Relaxed structures from a DFT study of an O vacancy in amorphous InGaZnO4

They can include metastable forms and reference structures, such as a clean host or a free molecule. Learned potentials proposed many of the starting structures, and made any amorphous part.

A periodic cell (Ga24In24O95Zn24, charge +2), relaxed in HSE06:
167
Lattice="12.8387 0 0 0 12.8387 0 0 0 12.8387" pbc="T T T"
O 9.447 2.972 0.023
O 2.448 6.118 0.124
O 6.667 3.904 0.25
O 12.609 9.376 0.195
In 12.634 12.701 0.213
In 6.556 12.313 0.354
O 9.799 6.679 0.518
O 7.052 10.075 0.541
Zn 3.003 10.641 0.504
Zn 11.379 2.885 0.647
O 9.916 9.821 0.628
Ga 5.209 2.891 0.725
In 0.783 7.66 0.724
In 8.488 8.349 0.729
In 1.624 2.46 0.777
Zn 9.403 11.673 0.949
O 2.712 8.606 0.975
O 5.482 1.125 1.057
O 4.965 6.462 1.172
O 1.474 11.713 1.315
O 4.75 11.292 1.35
Zn 8.325 3.677 1.514
O 12.62 1.636 1.603
Ga 3.432 5.362 1.614
O 11.222 12.007 1.632
Zn 11.631 10.077 1.766
O 1.895 4.12 2.048
O 7.938 12.369 1.998
O 10.496 4.101 2.122
Zn 10.83 6.058 2.059
Zn 4.273 0.124 2.223
O 4.57 3.884 2.22
O 2.641 1.308 2.315
O 12.718 6.701 2.356
In 6.079 9.989 2.422
O 7.599 8.352 2.651
Zn 6.063 6.806 2.821
Ga 3.069 8.205 2.803
O 7.557 2.444 2.876
O 7.493 5.244 2.871
Ga 1.75 12.546 2.924
Zn 11.742 0.504 3.035
O 2.859 6.386 3.107
Ga 8.302 0.829 3.234
O 4.817 8.544 3.272
In 3.049 2.949 3.504
O 1.662 9.08 3.543
In 0.746 5.203 3.626
O 11.26 9.345 3.576
O 10.128 1.451 3.658
Ga 10.587 3.271 3.747
O 9.989 6.749 3.672
Zn 9.341 8.536 3.653
In 6.186 3.762 3.784
O 3.286 11.972 3.829
Zn 12.805 8.124 3.88
O 0.408 12.768 4.098
Ga 8.671 5.675 4.235
O 12.251 3.695 4.412
O 5.385 5.758 4.436
O 6.101 10.767 4.378
O 4.73 2.33 4.453
O 9.25 4.008 4.829
O 2.328 4.384 4.78
O 8.208 12.727 4.824
Zn 2.164 10.339 4.879
Ga 3.574 5.751 5.004
O 0.153 6.642 5.086
Zn 4.998 8.931 5.238
Zn 4.669 12.076 5.23
O 8.915 9.619 5.276
Ga 7.668 11.037 5.299
In 11.08 10.116 5.554
Zn 9.791 0.714 5.743
O 3.517 7.468 5.686
O 11 12.126 5.75
O 8.126 6.377 5.882
O 6.665 3.687 5.963
O 0.501 10.318 5.97
O 3.79 10.333 6.037
In 0.166 12.427 6.229
Ga 8.437 3.224 6.323
In 4.866 2.603 6.488
In 12.374 3.279 6.457
In 6.084 6.003 6.499
O 5.395 0.521 6.563
O 10.475 2.455 6.583
O 6.21 8.303 6.621
Zn 8.142 8.337 6.587
O 4.252 4.81 6.659
Ga 0.004 6.346 6.845
O 0.47 1.543 6.854
O 2.32 12.519 6.957
O 8.265 1.468 7.084
O 7.234 11.129 7.098
O 0.827 4.692 7.194
O 11.349 9.022 7.26
Ga 6.985 0.125 7.405
Zn 9.357 5.957 7.444
In 2.951 8.021 7.531
O 11.259 5.688 7.626
Ga 3.214 11.117 7.626
O 3.207 2.46 7.717
O 0.863 7.675 7.798
Ga 1.934 1.197 7.895
O 8.625 4.183 7.932
Ga 0.184 9.748 7.884
In 2.663 4.416 8.152
Zn 5.988 9.686 8.22
O 8.927 7.688 8.293
O 12.461 11.531 8.257
O 2.106 9.824 8.363
In 9.843 2.222 8.574
O 6.28 6.037 8.619
O 3.058 6.3 8.812
O 4.532 8.451 8.917
O 4.531 11.115 8.88
Zn 10.467 8.852 8.975
O 7.043 0.11 9.235
O 11.771 3.13 9.177
Ga 11.687 4.964 9.289
In 7.043 4.111 9.399
Ga 4.746 6.669 9.443
O 10.174 0.454 9.598
O 1.271 0.78 9.554
Ga 11.345 11.865 9.643
O 5.134 3.523 9.665
Ga 0.844 7.567 9.732
O 0.423 5.785 9.774
O 12.565 9.045 9.775
O 9.956 10.586 9.886
Zn 5.275 12.596 9.94
O 7.12 9.456 9.998
O 8.587 2.753 10.196
O 2.188 3.619 10.19
In 8.059 7.492 10.178
Zn 3.498 9.761 10.167
In 8.085 11.449 10.203
O 3.915 0.933 10.574
O 10.509 5.323 10.642
In 0.147 2.192 10.662
Ga 3.827 2.806 10.703
Ga 2.349 0.038 10.902
O 7.692 5.482 10.888
O 10.029 8.105 10.922
O 2.054 8.167 11.009
O 4.621 6.419 11.237
Zn 0.706 10.017 11.314
O 2.403 11.096 11.338
O 6.12 11.487 11.348
O 12.098 11.46 11.34
In 9.482 1.329 11.502
Zn 9.126 4.251 11.464
In 1.3 5.105 11.552
Ga 6.203 9.573 11.742
Zn 10.851 9.816 11.719
Ga 10.841 6.706 11.826
O 11.499 1.363 11.919
O 4.43 9.204 11.864
O 1.401 0.982 12.148
O 7.102 7.775 12.104
O 8.555 12.449 12.103
O 12.603 6.538 12.199
Ga 3.51 7.613 12.239
O 0.24 3.539 12.336
In 6.212 5.819 12.437
O 3.664 3.119 12.545

A periodic cell (Ga24In24O95Zn24, charge +2), relaxed in r2SCAN:
167
Lattice="12.8387 0 0 0 12.8387 0 0 0 12.8387" pbc="T T T"
O 2.391 6.122 0.191
O 12.616 9.376 0.181
In 12.647 12.658 0.203
O 6.69 3.83 0.394
In 6.554 12.253 0.372
O 9.813 6.574 0.513
O 7.074 10.011 0.493
Zn 3.057 10.641 0.466
Zn 11.395 2.853 0.62
In 8.469 8.233 0.594
O 9.918 9.736 0.62
In 0.753 7.648 0.733
In 1.63 2.409 0.85
Ga 5.27 2.799 0.883
Zn 9.394 11.587 0.943
O 2.7 8.623 0.954
O 5.415 1.012 1.101
O 5.002 6.222 1.132
O 1.487 11.663 1.319
Zn 8.436 3.696 1.447
O 4.747 11.198 1.425
O 12.615 1.588 1.611
Ga 3.454 5.219 1.557
O 11.208 11.972 1.621
Zn 11.626 10.047 1.744
O 7.934 12.255 2.023
O 10.548 4.065 2.102
Zn 10.836 6.025 2.073
O 1.934 4.07 2.155
Zn 4.245 0.004 2.291
O 2.644 1.228 2.375
O 4.613 3.708 2.446
O 12.734 6.644 2.362
In 6.168 9.892 2.407
O 7.649 8.243 2.573
O 7.594 2.361 2.665
Zn 6.161 6.704 2.7
Ga 3.126 8.236 2.734
O 7.624 5.259 2.838
Ga 1.704 12.487 2.94
Zn 11.696 0.465 3.029
O 2.903 6.39 3.035
Ga 8.305 0.784 3.204
O 4.873 8.409 3.265
O 11.303 9.331 3.543
Zn 9.355 8.536 3.583
O 1.713 8.986 3.588
O 10.123 1.44 3.668
In 3.016 2.86 3.652
Ga 10.653 3.249 3.736
In 6.366 3.733 3.671
In 0.799 5.18 3.683
O 10.078 6.77 3.707
Zn 12.799 8.097 3.84
O 3.181 11.875 3.968
O 0.362 12.769 4.1
Ga 8.728 5.716 4.263
O 12.338 3.645 4.417
O 6.185 10.565 4.357
O 5.503 5.566 4.495
Ga 3.684 5.863 4.67
O 4.33 1.862 4.794
O 9.385 4.07 4.83
O 8.175 12.713 4.806
O 2.518 4.462 4.891
Zn 2.17 10.321 4.874
O 0.273 6.674 5.094
Zn 5.143 9.093 5.222
O 8.97 9.614 5.231
Ga 7.668 11.017 5.297
Zn 4.076 0.025 5.417
O 6.867 3.011 5.503
In 11.106 10.085 5.536
O 10.991 12.103 5.739
Zn 9.748 0.645 5.754
O 8.095 6.4 5.883
O 4.001 7.131 5.929
O 0.53 10.358 5.982
Ga 8.529 3.14 6.235
O 3.595 9.899 6.21
In 0.143 12.45 6.228
In 12.383 3.247 6.494
O 10.506 2.401 6.55
In 5.1 2.58 6.614
In 6.018 6.265 6.597
Zn 8.251 8.382 6.596
O 6.316 8.456 6.667
O 0.608 1.541 6.802
Ga 0.035 6.374 6.845
O 2.551 12.578 6.849
O 5.369 0.515 6.879
O 8.356 1.375 7.134
O 7.315 11.115 7.122
O 0.838 4.695 7.165
O 11.405 8.999 7.258
Zn 9.369 5.931 7.405
In 2.983 8.131 7.43
Ga 7.046 0.083 7.478
O 5.524 4.378 7.533
O 11.291 5.699 7.611
Ga 3.244 11.085 7.635
O 3.268 2.606 7.775
O 8.617 4.161 7.815
O 0.94 7.683 7.804
Ga 2.077 1.241 7.859
Ga 0.197 9.786 7.902
Zn 6.021 9.742 8.237
O 9.02 7.675 8.257
O 12.475 11.573 8.252
In 2.484 4.417 8.386
O 2.049 9.933 8.474
In 9.835 2.195 8.562
O 3.253 6.255 8.55
O 6.413 6.455 8.811
O 4.46 8.566 8.931
O 4.555 11.189 8.891
Zn 10.494 8.803 8.987
O 11.872 3.093 9.092
In 6.915 4.218 9.203
Ga 11.755 4.934 9.248
O 7.106 0.109 9.313
O 1.404 0.79 9.511
Ga 4.732 6.815 9.471
O 10.192 0.422 9.593
O 0.558 5.721 9.713
Ga 0.821 7.564 9.744
Ga 11.358 11.847 9.656
O 12.512 9.01 9.779
O 9.999 10.539 9.907
O 7.113 9.473 9.978
Zn 5.318 12.652 9.97
O 8.569 2.723 10.134
In 7.963 7.445 10.083
Zn 3.506 9.851 10.175
In 8.11 11.4 10.236
O 2.234 3.609 10.361
O 5.363 3.865 10.562
O 10.595 5.238 10.612
O 4.013 1.04 10.688
In 0.173 2.144 10.667
O 7.745 5.41 10.825
Ga 2.443 0.085 10.908
O 9.952 8.055 10.947
Ga 3.893 2.897 10.966
O 2.009 8.189 11.021
O 4.454 6.455 11.222
Zn 0.745 10.008 11.307
O 12.147 11.425 11.328
Zn 9.119 4.194 11.358
O 2.439 11.14 11.356
O 6.073 11.462 11.364
In 9.463 1.303 11.473
In 1.238 5.106 11.634
Ga 6.184 9.518 11.72
Zn 10.866 9.753 11.709
Ga 10.796 6.645 11.792
O 11.513 1.309 11.894
O 4.389 9.239 11.885
O 6.989 7.686 12.028
O 1.428 0.982 12.143
O 12.592 6.594 12.105
O 8.567 12.406 12.127
In 6.077 5.528 12.187
Ga 3.453 7.645 12.239
O 0.226 3.501 12.388
O 9.508 2.973 12.796
O 3.631 3.196 12.822

A periodic cell (Ga24In24O95Zn24, charge +2), relaxed in HSE06:
167
Lattice="12.8387 0 0 0 12.8387 0 0 0 12.8387" pbc="T T T"
O 2.395 6.117 0.174
O 12.624 9.362 0.193
In 12.654 12.657 0.206
O 6.684 3.828 0.392
In 6.557 12.248 0.379
O 9.825 6.607 0.512
O 7.064 10.015 0.501
Zn 3.044 10.642 0.473
Zn 11.397 2.848 0.619
In 8.472 8.243 0.593
O 9.91 9.745 0.612
In 0.753 7.637 0.731
In 1.634 2.406 0.848
Ga 5.275 2.791 0.891
Zn 9.403 11.604 0.922
O 2.696 8.608 0.95
O 5.428 1.005 1.103
O 5.011 6.193 1.124
O 1.486 11.682 1.331
Zn 8.429 3.663 1.43
O 4.744 11.191 1.428
Ga 3.454 5.219 1.546
O 12.628 1.587 1.606
O 11.218 11.973 1.611
Zn 11.615 10.046 1.744
O 7.951 12.287 1.997
O 1.946 4.069 2.143
O 10.538 4.059 2.103
Zn 10.827 6.023 2.073
Zn 4.242 0 2.285
O 2.648 1.241 2.379
O 12.744 6.635 2.359
In 6.155 9.872 2.395
O 4.63 3.695 2.455
O 7.652 8.244 2.555
O 7.594 2.365 2.678
Zn 6.163 6.692 2.691
Ga 3.125 8.225 2.727
O 7.615 5.26 2.864
Ga 1.701 12.512 2.948
Zn 11.701 0.47 3.018
O 2.918 6.384 3.026
Ga 8.31 0.789 3.2
O 4.87 8.405 3.257
In 3.03 2.874 3.639
Zn 9.348 8.529 3.594
O 1.726 8.973 3.596
O 11.31 9.326 3.557
O 10.126 1.444 3.668
Ga 10.638 3.255 3.738
In 6.374 3.738 3.68
In 0.796 5.172 3.672
O 10.063 6.762 3.708
Zn 12.809 8.084 3.845
O 3.171 11.897 3.975
O 0.358 12.781 4.107
Ga 8.725 5.709 4.278
O 6.21 10.543 4.333
O 12.329 3.647 4.404
O 5.492 5.551 4.512
Ga 3.679 5.859 4.667
O 4.286 1.888 4.834
O 9.373 4.061 4.842
O 8.185 12.707 4.79
O 2.499 4.468 4.864
Zn 2.17 10.324 4.871
O 0.253 6.644 5.091
Zn 5.147 9.102 5.218
O 8.973 9.615 5.236
Ga 7.672 11.019 5.285
Zn 4.045 0.057 5.444
O 6.856 3.003 5.503
In 11.104 10.091 5.533
Zn 9.754 0.647 5.747
O 10.992 12.097 5.755
O 8.089 6.398 5.891
O 3.995 7.115 5.933
O 0.53 10.377 5.983
Ga 8.508 3.141 6.248
O 3.592 9.89 6.212
In 0.135 12.449 6.23
In 12.403 3.218 6.457
O 10.523 2.411 6.562
In 5.089 2.597 6.626
In 6.013 6.265 6.596
Zn 8.239 8.38 6.598
O 6.306 8.448 6.666
O 0.614 1.525 6.802
Ga 0.029 6.357 6.843
O 5.378 0.55 6.894
O 2.565 12.578 6.882
O 8.373 1.373 7.127
O 7.299 11.127 7.097
O 0.806 4.67 7.182
O 11.41 9.024 7.253
Zn 9.365 5.935 7.418
In 2.986 8.116 7.424
Ga 7.051 0.09 7.471
O 5.56 4.379 7.528
O 11.29 5.734 7.641
Ga 3.236 11.066 7.639
O 3.247 2.63 7.779
O 8.61 4.162 7.82
O 0.952 7.66 7.789
Ga 2.078 1.247 7.869
Ga 0.193 9.802 7.9
Zn 6.009 9.733 8.242
O 9.007 7.683 8.267
O 12.482 11.581 8.261
In 2.445 4.42 8.412
O 3.262 6.232 8.538
O 2.042 9.913 8.462
In 9.854 2.197 8.554
O 6.41 6.463 8.814
O 4.441 8.553 8.923
O 4.543 11.178 8.894
Zn 10.49 8.813 8.98
O 11.872 3.099 9.13
In 6.912 4.239 9.203
O 7.111 0.083 9.303
Ga 11.761 4.936 9.253
O 1.405 0.816 9.524
Ga 4.726 6.808 9.466
O 10.238 0.45 9.594
O 0.56 5.729 9.726
Ga 0.832 7.569 9.719
Ga 11.358 11.847 9.659
O 12.52 9.007 9.765
O 9.986 10.558 9.9
O 7.107 9.477 9.984
Zn 5.32 12.642 9.97
O 8.593 2.713 10.12
In 7.959 7.452 10.088
Zn 3.499 9.845 10.176
In 8.1 11.395 10.248
O 2.25 3.63 10.378
O 5.375 3.86 10.561
O 10.605 5.25 10.617
O 4.01 1.042 10.681
In 0.157 2.134 10.681
O 7.74 5.416 10.823
Ga 2.441 0.094 10.912
O 9.959 8.06 10.939
Ga 3.901 2.9 10.97
O 2.009 8.184 11.007
O 4.474 6.467 11.221
Zn 9.13 4.191 11.329
Zn 0.737 10.002 11.307
O 12.139 11.419 11.334
O 2.432 11.148 11.355
O 6.083 11.465 11.377
In 9.477 1.305 11.458
In 1.225 5.104 11.639
Ga 6.182 9.516 11.726
Zn 10.859 9.758 11.705
Ga 10.801 6.657 11.791
O 11.516 1.298 11.908
O 4.39 9.232 11.879
O 7.007 7.698 12.028
O 1.427 0.981 12.15
O 12.59 6.579 12.125
O 8.57 12.421 12.106
In 6.074 5.513 12.177
Ga 3.445 7.644 12.223
O 0.239 3.492 12.384
O 9.514 2.969 12.777
O 3.644 3.179 12.826

A periodic cell (Ga24In24O95Zn24, charge +2), relaxed in r2SCAN:
167
Lattice="12.8387 0 0 0 12.8387 0 0 0 12.8387" pbc="T T T"
O 9.439 2.939 0.018
O 2.423 6.148 0.118
O 12.594 9.396 0.168
In 12.664 12.701 0.179
O 6.703 3.928 0.29
In 6.583 12.341 0.289
Zn 3.044 10.702 0.412
O 9.745 6.649 0.491
O 7.085 10.097 0.488
Zn 11.348 2.875 0.624
O 9.937 9.84 0.622
Ga 5.2 2.95 0.7
In 0.771 7.675 0.7
In 8.494 8.376 0.708
In 1.599 2.49 0.759
O 2.715 8.672 0.902
O 5.527 1.187 0.977
Zn 9.421 11.69 0.964
O 4.945 6.502 1.204
O 4.785 11.347 1.23
O 1.527 11.741 1.268
Zn 8.333 3.661 1.54
O 12.585 1.669 1.574
Ga 3.398 5.402 1.611
O 11.245 12.026 1.621
Zn 11.658 10.098 1.758
O 1.859 4.169 2.043
Zn 10.781 6.05 2.03
O 7.929 12.381 1.999
Zn 4.352 0.236 2.148
O 10.377 4.107 2.137
O 4.534 3.911 2.21
O 2.617 1.381 2.264
O 12.655 6.68 2.312
In 6.086 10.066 2.366
O 7.58 8.386 2.64
Ga 3.035 8.316 2.721
Zn 6.027 6.896 2.842
O 7.521 2.481 2.933
O 7.415 5.31 2.902
Ga 1.854 12.512 2.909
Zn 11.796 0.52 3.024
O 2.801 6.492 3.05
Ga 8.283 0.853 3.235
O 4.788 8.631 3.213
O 1.532 9.141 3.371
In 3 2.979 3.526
O 11.213 9.362 3.542
O 10.131 1.45 3.627
In 0.686 5.198 3.617
Zn 9.325 8.555 3.613
O 3.517 12.18 3.647
O 9.976 6.756 3.667
Ga 10.522 3.282 3.77
In 6.105 3.851 3.784
Zn 12.713 8.108 3.776
O 0.482 12.767 4.055
Ga 8.63 5.717 4.236
O 12.181 3.721 4.434
O 6.146 10.763 4.365
O 4.715 2.382 4.475
O 5.279 5.872 4.465
O 9.145 4.018 4.842
O 2.354 4.495 4.774
O 8.231 12.758 4.85
Ga 3.434 6.035 4.916
O 0.128 6.69 5.044
Zn 2.11 9.682 5.108
Zn 5.028 9.069 5.169
Zn 4.648 12.067 5.153
O 8.925 9.607 5.266
Ga 7.711 11.046 5.286
O 3.189 7.868 5.438
In 11.088 10.067 5.574
Zn 9.873 0.712 5.662
O 11.057 12.1 5.69
O 8.075 6.417 5.879
O 3.771 10.422 5.935
O 0.49 10.222 5.997
O 6.477 3.807 6.088
In 0.251 12.375 6.168
Ga 8.303 3.269 6.325
In 4.927 2.389 6.511
O 10.42 2.396 6.54
In 12.309 3.272 6.504
In 6.022 6.101 6.52
O 5.395 0.38 6.572
O 6.159 8.361 6.584
Zn 8.117 8.382 6.587
O 0.476 1.539 6.773
O 3.908 5.692 6.806
Ga 12.776 6.377 6.802
O 2.361 12.554 6.953
O 8.11 1.563 7.095
O 7.325 11.098 7.104
O 0.779 4.722 7.151
O 11.361 8.917 7.26
Ga 7.021 0.074 7.404
Zn 9.317 5.98 7.412
In 3.035 7.811 7.497
O 3.175 2.602 7.555
O 11.206 5.671 7.573
Ga 3.228 11.098 7.572
O 0.915 7.623 7.75
Ga 1.943 1.263 7.83
O 8.607 4.207 7.922
Ga 0.213 9.683 7.9
In 2.582 4.526 8.166
Zn 5.979 9.658 8.223
O 12.482 11.487 8.219
O 8.901 7.699 8.268
O 2.166 9.762 8.312
In 9.772 2.203 8.536
O 6.253 6.05 8.654
O 4.568 11.075 8.823
O 4.536 8.371 8.892
Zn 10.493 8.802 8.984
O 11.735 3.123 9.085
O 7.054 0.116 9.229
O 2.881 6.322 9.171
Ga 11.616 4.963 9.257
In 7.01 4.109 9.387
O 10.13 0.407 9.54
O 1.27 0.811 9.478
Ga 4.704 6.614 9.519
O 5.049 3.569 9.553
Ga 11.368 11.853 9.602
Ga 0.949 7.504 9.688
O 12.611 8.981 9.735
O 0.347 5.762 9.76
O 9.996 10.552 9.869
Zn 5.27 12.571 9.895
O 7.118 9.446 9.953
Zn 3.472 9.744 10.092
O 8.545 2.743 10.188
O 2.129 3.58 10.152
In 8.029 7.464 10.151
In 8.12 11.431 10.159
O 3.914 0.947 10.475
In 0.15 2.222 10.61
O 10.447 5.302 10.62
Ga 3.801 2.817 10.66
Ga 2.339 0.054 10.83
O 7.663 5.46 10.902
O 10.018 8.098 10.906
O 2.015 8.21 11.057
O 4.637 6.414 11.312
Zn 0.726 9.982 11.276
O 2.413 11.114 11.264
O 6.132 11.49 11.288
O 12.135 11.452 11.297
In 9.488 1.308 11.468
Zn 9.08 4.234 11.486
In 1.28 5.12 11.534
Ga 6.205 9.588 11.702
Zn 10.868 9.817 11.711
Ga 10.816 6.686 11.805
O 4.43 9.226 11.788
O 11.509 1.349 11.857
O 1.414 1.012 12.092
O 7.097 7.794 12.085
O 8.579 12.42 12.094
O 12.567 6.516 12.21
Ga 3.505 7.648 12.232
O 0.199 3.554 12.318
O 3.672 3.174 12.493
In 6.246 5.857 12.506

A periodic cell (Ga24In24O95Zn24, charge +2), relaxed in HSE06:
167
Lattice="12.8387 0 0 0 12.8387 0 0 0 12.8387" pbc="T T T"
O 2.43 6.145 0.1
O 12.598 9.383 0.179
In 12.666 12.706 0.185
O 6.698 3.95 0.287
In 6.586 12.342 0.296
Zn 3.032 10.71 0.422
O 9.767 6.691 0.499
O 7.073 10.099 0.498
Zn 11.344 2.866 0.617
O 9.925 9.853 0.622
Ga 5.206 2.954 0.687
In 0.768 7.667 0.704
In 8.494 8.39 0.72
In 1.593 2.491 0.756
O 2.705 8.658 0.897
Zn 9.427 11.71 0.948
O 5.537 1.191 0.96
O 4.956 6.491 1.196
O 4.789 11.347 1.237
O 1.527 11.761 1.281
Zn 8.326 3.635 1.525
O 12.588 1.672 1.57
Ga 3.405 5.405 1.597
O 11.254 12.029 1.615
Zn 11.644 10.099 1.761
O 1.863 4.174 2.029
Zn 10.763 6.047 2.045
O 7.942 12.414 1.975
Zn 4.35 0.247 2.13
O 10.361 4.1 2.141
O 4.539 3.913 2.198
O 2.614 1.403 2.258
O 12.657 6.67 2.311
In 6.071 10.051 2.362
O 7.585 8.391 2.633
Ga 3.034 8.302 2.713
Zn 6.023 6.88 2.842
O 7.52 2.478 2.939
O 7.402 5.307 2.939
Ga 1.859 12.543 2.915
Zn 11.8 0.522 3.022
O 2.814 6.483 3.044
Ga 8.291 0.854 3.236
O 4.782 8.627 3.209
O 1.539 9.115 3.377
In 3.006 3 3.501
O 10.132 1.452 3.634
In 0.687 5.196 3.604
Zn 9.32 8.545 3.636
O 11.215 9.356 3.558
O 3.521 12.227 3.647
O 9.956 6.744 3.682
Ga 10.509 3.281 3.772
In 6.103 3.846 3.783
Zn 12.713 8.091 3.784
O 0.489 12.781 4.061
Ga 8.622 5.702 4.262
O 6.151 10.752 4.347
O 12.18 3.72 4.409
O 4.698 2.415 4.471
O 5.269 5.862 4.477
O 2.34 4.495 4.751
O 8.243 12.737 4.827
O 9.142 4.003 4.86
Ga 3.427 6.029 4.917
O 0.115 6.662 5.047
Zn 2.101 9.666 5.116
Zn 4.657 12.059 5.147
Zn 5.017 9.063 5.172
O 8.926 9.604 5.277
Ga 7.707 11.038 5.276
O 3.184 7.859 5.453
In 11.085 10.086 5.572
Zn 9.865 0.711 5.683
O 11.069 12.107 5.698
O 8.062 6.4 5.899
O 3.769 10.428 5.928
O 0.487 10.238 5.998
O 6.47 3.777 6.087
In 0.258 12.378 6.168
Ga 8.284 3.259 6.334
In 4.905 2.388 6.495
In 12.345 3.246 6.451
In 6.003 6.094 6.516
O 5.418 0.403 6.552
O 10.466 2.402 6.556
O 6.152 8.349 6.583
Zn 8.107 8.37 6.594
O 0.503 1.532 6.767
O 3.889 5.674 6.795
Ga 12.768 6.359 6.806
O 2.357 12.544 6.983
O 8.171 1.529 7.063
O 7.315 11.103 7.084
O 0.756 4.699 7.163
O 11.357 8.956 7.258
Ga 7.032 0.075 7.393
Zn 9.306 5.975 7.438
In 3.019 7.788 7.502
O 3.178 2.602 7.562
O 11.202 5.709 7.611
Ga 3.222 11.079 7.57
O 0.907 7.606 7.748
Ga 1.95 1.258 7.844
O 8.597 4.192 7.921
Ga 0.205 9.701 7.899
In 2.566 4.519 8.162
Zn 5.965 9.643 8.233
O 12.484 11.498 8.231
O 8.886 7.701 8.291
O 2.159 9.743 8.293
In 9.808 2.221 8.533
O 6.218 6.005 8.626
O 4.556 11.062 8.824
O 4.523 8.354 8.877
Zn 10.482 8.825 8.974
O 11.733 3.136 9.136
O 7.052 0.095 9.214
O 2.889 6.304 9.155
Ga 11.628 4.971 9.269
In 7.014 4.112 9.39
O 10.167 0.44 9.542
O 1.268 0.834 9.492
Ga 4.702 6.605 9.506
O 5.095 3.51 9.575
Ga 11.363 11.86 9.607
Ga 0.935 7.514 9.681
O 12.612 8.991 9.727
O 0.356 5.77 9.772
O 9.976 10.576 9.867
Zn 5.267 12.56 9.895
O 7.116 9.447 9.973
Zn 3.46 9.732 10.091
O 8.565 2.746 10.173
O 2.15 3.593 10.151
In 8.061 7.489 10.188
In 8.104 11.434 10.174
O 3.904 0.935 10.473
In 0.141 2.219 10.624
O 10.46 5.326 10.633
Ga 3.81 2.807 10.656
Ga 2.329 0.058 10.836
O 7.661 5.481 10.884
O 10.036 8.112 10.912
O 2.025 8.213 11.029
O 4.647 6.428 11.3
Zn 0.717 9.985 11.28
O 2.401 11.119 11.268
O 6.141 11.496 11.301
O 12.122 11.455 11.306
In 9.496 1.318 11.452
Zn 9.089 4.241 11.458
In 1.289 5.117 11.527
Ga 6.2 9.593 11.713
Zn 10.862 9.831 11.716
Ga 10.832 6.702 11.816
O 4.431 9.221 11.785
O 11.508 1.35 11.871
O 1.407 1.011 12.1
O 7.113 7.796 12.102
O 8.577 12.444 12.077
O 12.582 6.519 12.209
Ga 3.496 7.649 12.214
O 0.219 3.553 12.31
O 3.681 3.161 12.485
In 6.242 5.867 12.489
O 9.44 2.944 12.837
